Relaxed surfaces of Fe2O3 (Pbcn)

Miller indices refer to the conventional cell with roughly a = 10.1 Å, b = 5.9 Å, c = 5.3 Å. A slab's termination, or an adsorbate's site, needn't be the most stable one. Unless it was free, the lattice is the bulk crystal's, which may come from another functional.

A (110) slab (24 Fe and 36 O atoms), relaxed in r2SCAN:
60
Lattice="5.2407 0 0 0 11.6821 0 0 0 27.9179" pbc="T T F"
O 1.807 1.402 7.122
O 0.813 7.243 7.122
O 3.918 4.742 7.885
O 3.943 10.583 7.885
Fe 3.104 0.45 8.009
Fe 4.757 6.291 8.009
Fe 0.862 1.73 8.639
Fe 1.758 7.571 8.639
O 4.242 1.836 8.697
O 3.619 7.677 8.697
Fe 3.466 3.493 9.045
Fe 4.395 9.334 9.045
O 1.608 3.269 9.434
O 1.012 9.11 9.434
O 1.806 0.315 9.522
O 0.814 6.156 9.522
Fe 0.821 4.618 10.486
Fe 1.799 10.459 10.486
O 4.258 4.089 10.715
O 3.603 9.93 10.715
O 1.696 4.617 12.127
O 0.924 10.458 12.127
Fe 3.479 3.953 12.389
Fe 4.383 9.794 12.389
O 3.772 2.334 13.041
O 4.089 8.176 13.041
O 4.313 5.252 13.523
O 3.548 11.093 13.523
Fe 0.933 5.008 13.835
Fe 1.687 10.849 13.835
Fe 4.307 1.021 14.094
Fe 3.554 6.862 14.094
O 0.928 0.777 14.406
O 1.693 6.618 14.406
O 1.469 3.694 14.887
O 1.151 9.535 14.887
Fe 1.762 2.076 15.54
Fe 0.858 7.917 15.54
O 3.544 1.412 15.802
O 4.317 7.253 15.802
O 0.982 1.941 17.214
O 1.639 7.782 17.214
Fe 4.419 1.412 17.443
Fe 3.442 7.253 17.443
O 3.435 5.716 18.408
O 4.426 11.557 18.408
O 3.632 2.761 18.495
O 4.229 8.602 18.495
Fe 1.774 2.538 18.884
Fe 0.847 8.379 18.884
O 0.998 4.195 19.232
O 1.623 10.036 19.232
Fe 4.378 4.3 19.291
Fe 3.483 10.141 19.291
Fe 2.137 5.58 19.92
Fe 0.484 11.421 19.92
O 1.32 1.29 20.044
O 1.3 7.132 20.044
O 3.433 4.629 20.808
O 4.428 10.47 20.808

A (100) slab (16 Fe and 24 O atoms), relaxed in r2SCAN:
40
Lattice="5.2407 0 0 0 5.9266 0 0 0 34.2744" pbc="T T F"
O 5.152 2.818 7.7
Fe 4.049 2.053 8.956
Fe 1.061 3.534 8.954
O 2.188 2.019 9.274
O 2.083 4.945 9.64
O 4.718 0.464 9.683
Fe 1.3 0.67 10.237
O 4.797 3.394 10.156
Fe 3.809 4.9 10.504
O 1.395 1.047 11.961
O 3.703 5.002 12.252
Fe 1.564 0.995 13.72
Fe 4.141 5.174 13.946
O 3.331 0.899 14.434
O 0.746 5.316 14.365
O 0.729 2.343 14.709
O 3.374 3.836 14.99
Fe 4.211 2.181 15.447
Fe 1.519 3.953 15.376
O 1.124 4.086 17.09
O 4.093 1.824 17.172
Fe 1.005 3.729 18.814
Fe 3.697 1.958 18.886
O 1.842 2.075 19.271
O 4.487 3.568 19.553
O 1.885 5.011 19.827
O 4.471 0.594 19.896
Fe 1.075 0.737 20.316
Fe 3.653 4.916 20.541
O 1.513 0.909 22.009
O 3.821 4.864 22.301
Fe 1.407 1.011 23.757
Fe 3.917 5.24 24.024
O 0.419 2.517 24.105
O 3.133 0.966 24.621
O 0.499 5.447 24.579
O 3.028 3.892 24.987
Fe 4.155 2.377 25.307
Fe 1.167 3.858 25.306
O 0.065 3.092 26.562

A (101) slab (24 Fe and 36 O atoms), relaxed in r2SCAN:
60
Lattice="5.9266 0 0 0 11.3496 0 0 0 27.8511" pbc="T T F"
O 4.033 9.104 7.448
Fe 5.053 10.548 7.436
O 0.831 10.115 7.817
O 4.54 0.819 7.965
O 4.795 6.197 8.567
Fe 4.119 7.869 8.727
O 0.556 3.153 8.841
Fe 4.987 2.039 9.149
Fe 5.449 4.79 9.372
O 3.876 3.577 9.454
Fe 1.139 9.38 9.46
O 2.367 7.946 9.599
Fe 2.061 3.515 9.908
O 5.345 8.587 9.969
O 1.231 5.158 10.363
O 1.42 10.642 10.694
O 5.14 1.456 10.976
Fe 2.046 6.722 10.97
O 2.128 2.168 11.256
Fe 0.909 0.758 11.511
O 3.765 6.691 11.828
Fe 5.048 8.113 11.75
Fe 3.844 2.155 12.135
O 0.816 7.329 12.217
O 4.188 3.819 12.656
O 4.682 9.474 12.812
Fe 3.936 5.455 13.289
O 0.657 0.467 13.393
O 3.622 0.897 13.563
Fe 4.938 10.927 13.777
Fe 0.989 6.923 14.066
O 2.305 5.603 14.279
O 5.27 6.033 14.45
Fe 1.991 1.045 14.554
O 1.245 8.375 15.031
O 1.74 2.681 15.188
O 5.111 10.521 15.626
Fe 2.083 4.344 15.708
O 2.162 11.158 16.014
Fe 0.879 9.736 16.093
Fe 5.018 5.741 16.332
O 3.799 4.332 16.586
O 0.788 5.043 16.867
Fe 3.881 11.127 16.873
O 4.508 7.207 17.149
O 4.697 1.341 17.479
Fe 3.866 2.985 17.935
O 0.582 9.263 17.874
O 3.56 9.904 18.244
O 2.051 2.923 18.389
Fe 4.788 8.47 18.384
Fe 0.479 1.71 18.471
Fe 0.94 4.461 18.694
O 5.371 3.347 19.002
Fe 1.808 9.98 19.116
O 1.133 0.303 19.276
O 1.387 5.681 19.878
O 5.096 7.735 20.026
Fe 0.874 7.301 20.407
O 1.894 8.745 20.395

A (010) slab (16 Fe and 24 O atoms), relaxed in r2SCAN:
40
Lattice="5.2407 0 0 0 10.0672 0 0 0 25.401" pbc="T T F"
O 3.929 5.037 7.078
O 1.512 2.731 7.618
O 1.105 7.342 7.619
Fe 2.841 3.936 7.93
Fe 5.018 6.136 7.932
O 1.308 5.036 8.966
Fe 0.598 3.178 9.127
Fe 2.02 6.895 9.128
O 3.966 3.008 9.214
O 3.892 7.064 9.215
O 3.93 0.003 10.055
Fe 3.329 1.656 10.36
Fe 4.531 8.417 10.36
O 1.479 2.214 10.48
O 1.139 7.858 10.48
O 4.136 2.16 12.029
O 3.724 7.914 12.03
Fe 0.75 1.675 12.157
Fe 1.87 8.399 12.157
O 1.31 0.004 12.426
O 3.931 5.037 12.975
Fe 3.371 3.365 13.244
Fe 4.491 6.709 13.244
O 1.516 2.881 13.371
O 1.105 7.193 13.372
O 4.101 2.825 14.921
O 3.761 7.248 14.921
Fe 0.71 3.383 15.041
Fe 1.912 6.69 15.041
O 1.311 5.036 15.346
O 1.349 2.03 16.186
O 1.274 8.042 16.187
Fe 3.221 1.861 16.273
Fe 4.643 8.211 16.274
O 3.933 0.003 16.435
Fe 0.223 1.102 17.469
Fe 2.4 8.97 17.471
O 4.136 2.308 17.782
O 3.728 7.764 17.783
O 1.312 0.003 18.323
